Relaxed structures: Pm-3m SrHg(100) on Pm-3n Mo3Si(100)

8 cells of SrHg(100) on 5 of Mo3Si(100), with [01-1] along [012]; the film is strained by −2.2% and −2.2% in the plane and +2.1% along its normal. The learned potential PET-MAD placed the film on the substrate, for up to three pairs of terminations. DFT then relaxed up to 6 Å on each side of the interface, with the rest of the substrate held and the rest of the film rigid, and the same atoms of each slab alone.

The interface (24 Hg, 75 Mo, 25 Si and 24 Sr atoms), relaxed in r2SCAN+rVV10:
148
Lattice="4.8845 9.7689 0 -9.7689 4.8845 0 0 0 35.84" pbc="T T F"
Si -2.443 2.441 6.807
Si -7.328 7.326 6.807
Si -2.443 7.326 6.807
Si 2.441 7.326 6.807
Si -2.443 12.21 6.807
Mo -8.501 4.878 6.923
Mo -6.15 4.885 6.926
Mo -3.616 4.878 6.923
Mo -1.266 4.885 6.926
Mo 1.268 4.878 6.923
Mo -6.15 9.769 6.926
Mo -3.616 9.763 6.923
Mo -1.266 9.769 6.926
Mo 1.268 9.763 6.923
Mo 3.619 9.769 6.926
Mo -4.884 2.441 7.743
Mo 0 2.441 7.743
Mo -4.884 7.326 7.743
Mo 0 7.326 7.743
Mo -4.884 12.21 7.743
Si 0.002 0.002 9.17
Mo -2.441 1.226 9.181
Mo -2.441 3.661 9.18
Si -4.883 4.886 9.17
Si 0.002 4.886 9.17
Mo -7.326 6.11 9.181
Mo -2.441 6.11 9.181
Mo 2.443 6.11 9.181
Mo -7.325 8.545 9.18
Mo -2.441 8.545 9.18
Mo 2.443 8.545 9.18
Si -4.883 9.771 9.17
Si 0.002 9.771 9.17
Mo -2.441 10.995 9.181
Mo -2.441 13.43 9.18
Mo -4.884 2.442 10.311
Mo 0 2.442 10.311
Mo -4.884 7.326 10.311
Mo 0 7.326 10.311
Mo -4.884 12.211 10.311
Si -2.442 2.442 11.561
Mo -8.548 4.884 11.561
Mo -6.106 4.884 11.561
Mo -3.663 4.884 11.561
Mo -1.221 4.884 11.561
Mo 1.221 4.884 11.561
Si -7.327 7.327 11.561
Si -2.442 7.327 11.561
Si 2.442 7.327 11.561
Mo -6.106 9.769 11.561
Mo -3.663 9.769 11.561
Mo -1.221 9.769 11.561
Mo 1.221 9.769 11.561
Mo 3.663 9.769 11.561
Si -2.442 12.211 11.561
Mo -4.88 2.444 12.76
Mo -0.002 2.442 12.759
Mo -4.882 7.325 12.769
Mo 0 7.325 12.76
Mo -4.886 12.211 12.767
Mo -2.439 1.233 13.997
Mo -2.442 3.65 13.998
Si -4.877 4.89 14.006
Si 0.014 4.877 13.992
Mo -7.329 6.111 13.983
Mo -2.446 6.107 13.976
Mo 2.441 6.113 14.007
Mo -7.319 8.549 13.982
Mo -2.44 8.539 14.006
Mo 2.449 8.546 13.975
Si -4.882 9.767 14.022
Si -0.011 9.774 13.984
Si 4.879 9.762 14.008
Mo -2.448 10.991 13.982
Mo -2.437 13.426 13.982
Mo -4.884 2.447 15.215
Mo 0.005 2.434 15.211
Mo -4.877 7.324 15.242
Mo 0.002 7.324 15.209
Mo -4.888 12.212 15.236
Mo -1.251 4.868 16.309
Mo 1.246 9.781 16.306
Mo -8.506 4.864 16.354
Mo -6.135 4.897 16.353
Mo -3.645 4.865 16.428
Mo 1.212 4.89 16.431
Si -2.41 7.266 16.449
Si -7.305 7.386 16.375
Si 2.413 7.384 16.448
Mo -3.663 9.727 16.446
Mo -6.104 9.813 16.437
Mo -1.211 9.766 16.408
Mo 3.656 9.778 16.438
Si -2.457 12.159 16.381
Si -2.434 2.438 16.588
Mo 0.033 2.596 17.555
Mo 0.006 7.346 17.571
Mo -4.737 7.365 17.601
Mo -0.008 12.005 17.564
Mo -5.021 12.176 17.593
Hg 2.367 6.148 18.939
Hg -7.106 6.713 18.909
Hg -2.309 8.529 18.921
Hg -4.986 4.566 19.048
Hg -2.65 12.702 18.956
Hg -0.776 5.032 19.11
Hg -9.63 5.148 19.052
Hg 1.09 9.57 19.131
Sr -2.372 2.467 20.152
Sr -4.817 9.785 20.456
Sr 1.282 3.657 21.003
Sr -3.422 6.272 20.993
Sr -1.08 10.943 20.973
Sr 3.589 8.337 21.076
Sr 0.069 7.319 21.208
Sr -7.26 4.857 21.41
Hg -0.184 1.256 22.878
Hg -4.549 3.605 22.874
Hg -1.241 4.678 22.908
Hg 1.402 9.938 22.927
Hg 2.597 5.961 23.033
Hg -5.933 7.468 23.007
Hg -2.466 8.655 23.009
Hg -3.642 12.006 23.011
Sr -2.36 2.422 25.018
Sr 1.303 3.643 25.018
Sr -7.245 4.864 25.018
Sr -3.581 6.085 25.018
Sr 0.082 7.306 25.018
Sr 3.745 8.527 25.018
Sr -4.802 9.749 25.018
Sr -1.139 10.97 25.018
Hg 0.08 1.204 27.082
Hg -4.804 3.646 27.082
Hg -1.141 4.867 27.082
Hg 2.523 6.088 27.082
Hg -6.025 7.309 27.082
Hg -2.362 8.53 27.082
Hg 1.302 9.752 27.082
Hg -3.583 12.194 27.082
Sr -2.361 2.421 28.988
Sr 1.302 3.642 28.988
Sr -7.246 4.863 28.988
Sr -3.582 6.084 28.988
Sr 0.081 7.305 28.988
Sr 3.745 8.526 28.988
Sr -4.803 9.748 28.988
Sr -1.14 10.969 28.988

The strained slab of Pm-3m SrHg(100) alone (24 Hg and 24 Sr atoms), relaxed in r2SCAN+rVV10:
48
Lattice="4.8845 9.7689 0 -9.7689 4.8845 0 0 0 23.04" pbc="T T F"
Hg 0.217 1.101 6.522
Hg -4.831 3.752 6.522
Hg -1.083 4.995 6.521
Hg 2.498 6.185 6.521
Hg -5.971 7.179 6.522
Hg -2.229 8.437 6.522
Hg 1.35 9.628 6.521
Hg -3.524 12.322 6.522
Sr -2.306 2.428 8.368
Sr 1.357 3.648 8.418
Sr -4.748 9.754 8.37
Sr -1.085 10.977 8.419
Sr -3.527 6.091 8.506
Sr 3.799 8.533 8.504
Sr -7.191 4.87 8.558
Sr 0.136 7.312 8.554
Hg 0.111 1.237 10.469
Hg -4.723 3.619 10.47
Hg -1.085 4.831 10.469
Hg 2.602 6.061 10.469
Hg -5.968 7.351 10.47
Hg -2.33 8.564 10.469
Hg 1.359 9.793 10.469
Hg -3.529 12.157 10.47
Sr -2.305 2.428 12.498
Sr 1.358 3.649 12.498
Sr -7.19 4.87 12.498
Sr -3.526 6.091 12.498
Sr 0.137 7.312 12.498
Sr 3.8 8.533 12.498
Sr -4.747 9.755 12.498
Sr -1.084 10.976 12.498
Hg 0.135 1.21 14.562
Hg -4.749 3.652 14.562
Hg -1.086 4.873 14.562
Hg 2.578 6.094 14.562
Hg -5.97 7.315 14.562
Hg -2.307 8.536 14.562
Hg 1.356 9.757 14.562
Hg -3.528 12.2 14.562
Sr -2.306 2.427 16.469
Sr 1.357 3.648 16.469
Sr -7.191 4.869 16.469
Sr -3.527 6.09 16.469
Sr 0.136 7.311 16.469
Sr 3.799 8.532 16.469
Sr -4.748 9.754 16.469
Sr -1.085 10.975 16.469

The interface (24 Hg, 75 Mo, 25 Si and 24 Sr atoms), relaxed in r2SCAN+rVV10:
148
Lattice="4.8845 9.7689 0 -9.7689 4.8845 0 0 0 35.84" pbc="T T F"
Mo -0.001 2.435 6.55
Mo -4.885 7.32 6.55
Mo -0.001 7.32 6.55
Mo -4.885 12.204 6.55
Mo -0.001 12.204 6.55
Si 0.001 0 7.562
Si -4.884 4.885 7.562
Si 0.001 4.885 7.562
Si -4.884 9.769 7.562
Si 0.001 9.769 7.562
Mo -2.439 1.223 7.729
Mo -2.44 3.66 7.726
Mo -7.324 6.107 7.729
Mo -2.439 6.107 7.729
Mo 2.445 6.107 7.729
Mo -7.325 8.544 7.726
Mo -2.44 8.544 7.726
Mo 2.444 8.544 7.726
Mo -2.439 10.991 7.729
Mo -2.44 13.429 7.726
Mo -4.882 2.442 8.867
Mo 0.002 2.442 8.867
Mo -4.882 7.326 8.867
Mo 0.002 7.326 8.867
Mo -4.882 12.211 8.867
Si -2.441 2.445 10.103
Mo -8.553 4.885 10.1
Mo -6.101 4.884 10.099
Mo -3.669 4.885 10.1
Mo -1.217 4.884 10.099
Mo 1.216 4.885 10.1
Si -7.325 7.33 10.103
Si -2.441 7.33 10.103
Si 2.444 7.33 10.103
Mo -6.101 9.768 10.099
Mo -3.669 9.769 10.1
Mo -1.217 9.768 10.099
Mo 1.216 9.769 10.1
Mo 3.668 9.768 10.099
Si -2.441 12.214 10.103
Mo -4.883 2.44 11.336
Mo 0.001 2.44 11.336
Mo -4.883 7.325 11.336
Mo 0.002 7.325 11.336
Mo -4.883 12.209 11.336
Si 0 0 12.533
Mo -2.442 1.221 12.533
Mo -7.327 3.663 12.533
Mo -2.442 3.663 12.533
Si -4.884 4.884 12.533
Si 0 4.884 12.533
Mo -7.327 6.106 12.533
Mo -2.442 6.106 12.533
Mo 2.442 6.106 12.533
Mo -7.327 8.548 12.533
Mo -2.442 8.548 12.533
Mo 2.442 8.548 12.533
Si -4.884 9.769 12.533
Si 0 9.769 12.533
Mo -2.442 10.99 12.533
Mo -4.883 2.441 13.826
Mo -0.003 2.444 13.831
Mo -4.885 7.326 13.82
Mo 0.003 7.325 13.83
Mo -4.886 12.212 13.825
Mo -8.55 4.889 14.931
Mo -6.111 4.884 14.934
Mo -3.667 4.89 14.908
Mo -1.226 4.88 14.916
Mo 1.225 4.888 14.916
Si -7.329 7.311 14.936
Si -2.44 7.342 14.935
Mo -6.103 9.763 14.907
Mo -3.658 9.768 14.933
Mo -1.219 9.764 14.93
Mo 1.227 9.766 14.929
Mo 3.657 9.772 14.93
Si -2.442 12.211 14.941
Si -2.441 2.439 14.958
Si 2.441 7.33 14.957
Mo -4.873 2.454 16.346
Mo -4.884 7.326 16.335
Mo -4.896 12.198 16.344
Mo -0.006 2.445 16.352
Mo 0.006 7.323 16.351
Mo -2.461 6.086 17.227
Mo -7.307 8.567 17.227
Si -0.017 0.04 17.264
Mo -7.32 3.685 17.255
Mo -2.473 3.712 17.268
Si -4.865 4.902 17.269
Si 0.001 4.884 17.259
Mo -7.337 6.09 17.303
Mo 2.474 6.056 17.266
Mo -2.432 8.561 17.301
Mo 2.466 8.572 17.314
Si -4.905 9.749 17.268
Si 0.017 9.728 17.263
Mo -2.451 10.966 17.253
Mo 2.417 10.962 17.313
Hg -4.598 12.987 19.349
Hg -0.893 2.626 19.409
Hg 0.871 7.121 19.401
Hg -0.306 11.411 19.356
Hg -6.365 4.54 19.733
Hg -3.418 10.095 19.727
Hg -1.986 6.139 19.893
Sr -4.887 7.315 19.873
Hg -7.799 8.463 19.89
Sr 2.43 9.753 20.755
Sr -3.562 3.636 21.21
Sr -6.227 10.984 21.197
Sr -8.636 5.922 21.447
Sr -1.159 8.693 21.443
Sr -2.452 12.197 21.787
Sr -0.005 4.867 21.902
Hg -5.856 5.196 23.097
Hg -2.786 6.3 23.091
Hg -6.995 8.316 23.083
Hg -3.935 9.429 23.098
Hg -1.366 2.216 23.322
Hg 1.347 7.522 23.32
Hg 0.221 10.977 23.345
Hg -5.129 13.406 23.344
Sr -3.673 3.646 25.372
Sr -0.01 4.867 25.372
Sr -8.558 6.089 25.372
Sr -4.894 7.31 25.372
Sr -1.231 8.531 25.372
Sr 2.432 9.752 25.372
Sr -6.116 10.973 25.372
Sr -2.452 12.194 25.372
Hg -1.233 2.428 27.436
Hg -6.117 4.87 27.436
Hg -2.454 6.091 27.436
Hg 1.21 7.313 27.436
Hg -7.338 8.534 27.436
Hg -3.675 9.755 27.436
Hg -0.012 10.976 27.436
Hg -4.896 13.418 27.436
Sr -3.674 3.645 29.343
Sr -0.011 4.866 29.343
Sr -8.559 6.088 29.343
Sr -4.895 7.309 29.343
Sr -1.232 8.53 29.343
Sr 2.431 9.751 29.343
Sr -6.116 10.972 29.343
Sr -2.453 12.193 29.343

The interface (24 Hg, 75 Mo, 25 Si and 24 Sr atoms), relaxed in r2SCAN+rVV10:
148
Lattice="4.8845 9.7689 0 -9.7689 4.8845 0 0 0 38.4" pbc="T T F"
Mo -0.001 2.435 7.433
Mo -4.885 7.32 7.433
Mo -0.001 7.32 7.433
Mo -4.885 12.204 7.433
Mo -0.001 12.204 7.433
Si 0.001 0 8.445
Si -4.884 4.885 8.445
Si 0.001 4.885 8.445
Si -4.884 9.769 8.445
Si 0.001 9.769 8.445
Mo -2.439 1.223 8.613
Mo -2.44 3.66 8.609
Mo -7.324 6.107 8.613
Mo -2.439 6.107 8.613
Mo 2.445 6.107 8.613
Mo -7.325 8.544 8.609
Mo -2.44 8.544 8.609
Mo 2.444 8.544 8.609
Mo -2.439 10.991 8.613
Mo -2.44 13.429 8.609
Mo -4.882 2.442 9.75
Mo 0.002 2.442 9.75
Mo -4.882 7.326 9.75
Mo 0.002 7.326 9.75
Mo -4.882 12.211 9.75
Si -2.441 2.445 10.986
Mo -8.553 4.885 10.983
Mo -6.101 4.884 10.982
Mo -3.669 4.885 10.983
Mo -1.217 4.884 10.982
Mo 1.216 4.885 10.983
Si -7.325 7.33 10.986
Si -2.441 7.33 10.986
Si 2.444 7.33 10.986
Mo -6.101 9.768 10.982
Mo -3.669 9.769 10.983
Mo -1.217 9.768 10.982
Mo 1.216 9.769 10.983
Mo 3.668 9.768 10.982
Si -2.441 12.214 10.986
Mo -4.883 2.44 12.219
Mo 0.001 2.44 12.219
Mo -4.883 7.325 12.219
Mo 0.002 7.325 12.219
Mo -4.883 12.209 12.219
Si 0 0 13.416
Mo -2.442 1.221 13.416
Mo -7.327 3.663 13.416
Mo -2.442 3.663 13.416
Si -4.884 4.884 13.416
Si 0 4.884 13.416
Mo -7.327 6.106 13.416
Mo -2.442 6.106 13.416
Mo 2.442 6.106 13.416
Mo -7.327 8.548 13.416
Mo -2.442 8.548 13.416
Mo 2.442 8.548 13.416
Si -4.884 9.769 13.416
Si 0 9.769 13.416
Mo -2.442 10.99 13.416
Mo 0.004 2.445 14.71
Mo -4.882 7.326 14.72
Mo 0 7.322 14.71
Mo -4.882 12.211 14.712
Mo 0.001 12.209 14.713
Si -2.445 2.447 15.818
Mo -8.545 4.889 15.801
Mo -6.102 4.877 15.818
Mo -3.66 4.885 15.811
Mo -1.213 4.883 15.816
Mo 1.219 4.882 15.815
Si -7.315 7.316 15.821
Si -2.448 7.332 15.822
Si 2.449 7.32 15.817
Mo -6.102 9.767 15.815
Mo -3.663 9.773 15.82
Mo -1.22 9.761 15.803
Mo 1.224 9.769 15.8
Mo 3.665 9.765 15.8
Si -2.439 12.209 15.828
Mo -0.017 2.463 17.227
Mo 0.026 7.301 17.23
Mo -4.865 12.208 17.243
Mo -4.883 7.325 17.279
Mo -0.007 12.206 17.25
Si 0.002 0.031 18.131
Mo -2.463 3.683 18.148
Mo -2.429 6.075 18.111
Mo 2.476 6.08 18.145
Mo -7.336 8.573 18.107
Mo -2.403 8.576 18.146
Mo 2.474 8.57 18.124
Si 0.012 9.727 18.133
Mo 2.426 10.962 18.122
Mo -7.322 3.691 18.15
Si -4.875 4.882 18.184
Si 0.004 4.881 18.246
Mo -7.355 6.072 18.152
Si -4.88 9.768 18.203
Mo -2.432 10.959 18.155
Sr -0.568 2.263 20.658
Sr 0.688 7.422 20.676
Sr 0.212 11.405 20.746
Sr -4.979 12.915 20.712
Sr -6.229 5.012 21.149
Sr -2.516 5.768 21.234
Sr -7.081 8.77 21.212
Sr -3.384 9.53 21.171
Hg 2.519 9.717 22.763
Hg 0.089 4.822 23.01
Hg -2.365 12.161 22.963
Hg -3.649 3.579 23.188
Hg -8.46 6.095 23.153
Hg -4.802 7.266 23.162
Hg -1.145 8.445 23.175
Hg -5.935 10.949 23.166
Sr -1.154 2.374 24.935
Sr 1.336 7.27 24.931
Sr 0.088 10.895 24.945
Sr -4.802 13.408 24.938
Sr -6.031 4.811 25.05
Sr -2.342 6.035 25.073
Sr -7.247 8.495 25.067
Sr -3.566 9.721 25.057
Hg -3.575 3.601 27.027
Hg 0.088 4.822 27.027
Hg -8.459 6.043 27.027
Hg -4.796 7.264 27.027
Hg -1.133 8.486 27.027
Hg 2.531 9.707 27.027
Hg -6.017 10.928 27.027
Hg -2.354 12.149 27.027
Sr -1.138 2.371 29.006
Sr -6.022 4.813 29.006
Sr -2.359 6.035 29.006
Sr 1.305 7.256 29.006
Sr -7.243 8.477 29.006
Sr -3.58 9.698 29.006
Sr 0.083 10.919 29.006
Sr -4.801 13.361 29.006
Hg -3.581 3.592 30.967
Hg 0.082 4.814 30.967
Hg -8.466 6.035 30.967
Hg -4.802 7.256 30.967
Hg -1.139 8.477 30.967
Hg 2.524 9.698 30.967
Hg -6.023 10.919 30.967
Hg -2.36 12.14 30.967

The strained slab of Pm-3m SrHg(100) alone (24 Hg and 24 Sr atoms), relaxed in r2SCAN+rVV10:
48
Lattice="4.8845 9.7689 0 -9.7689 4.8845 0 0 0 23.04" pbc="T T F"
Sr -1.104 2.365 6.59
Sr -5.989 4.808 6.59
Sr -2.325 6.029 6.59
Sr 1.338 7.25 6.59
Sr -7.21 8.471 6.59
Sr -3.546 9.692 6.59
Sr 0.117 10.913 6.59
Sr -4.768 13.355 6.59
Hg -3.547 3.587 8.463
Hg 0.117 4.808 8.463
Hg -8.431 6.029 8.463
Hg -4.768 7.25 8.463
Hg -1.104 8.471 8.463
Hg 2.559 9.692 8.463
Hg -5.989 10.914 8.463
Hg -2.326 12.135 8.463
Sr -1.104 2.365 10.485
Sr -5.989 4.808 10.485
Sr -2.325 6.029 10.485
Sr 1.338 7.25 10.485
Sr -7.21 8.471 10.485
Sr -3.546 9.692 10.485
Sr 0.117 10.913 10.485
Sr -4.768 13.355 10.485
Hg -3.547 3.587 12.536
Hg 0.116 4.808 12.536
Hg -8.431 6.029 12.536
Hg -4.768 7.25 12.536
Hg -1.105 8.472 12.536
Hg 2.559 9.693 12.536
Hg -5.989 10.914 12.536
Hg -2.326 12.135 12.536
Sr -1.11 2.357 14.515
Sr -5.994 4.8 14.515
Sr -2.331 6.021 14.515
Sr 1.333 7.242 14.515
Sr -7.215 8.463 14.515
Sr -3.552 9.684 14.515
Sr 0.112 10.905 14.515
Sr -4.773 13.347 14.515
Hg -3.553 3.579 16.476
Hg 0.11 4.8 16.476
Hg -8.438 6.021 16.476
Hg -4.774 7.242 16.476
Hg -1.111 8.463 16.476
Hg 2.553 9.684 16.476
Hg -5.995 10.905 16.476
Hg -2.332 12.126 16.476
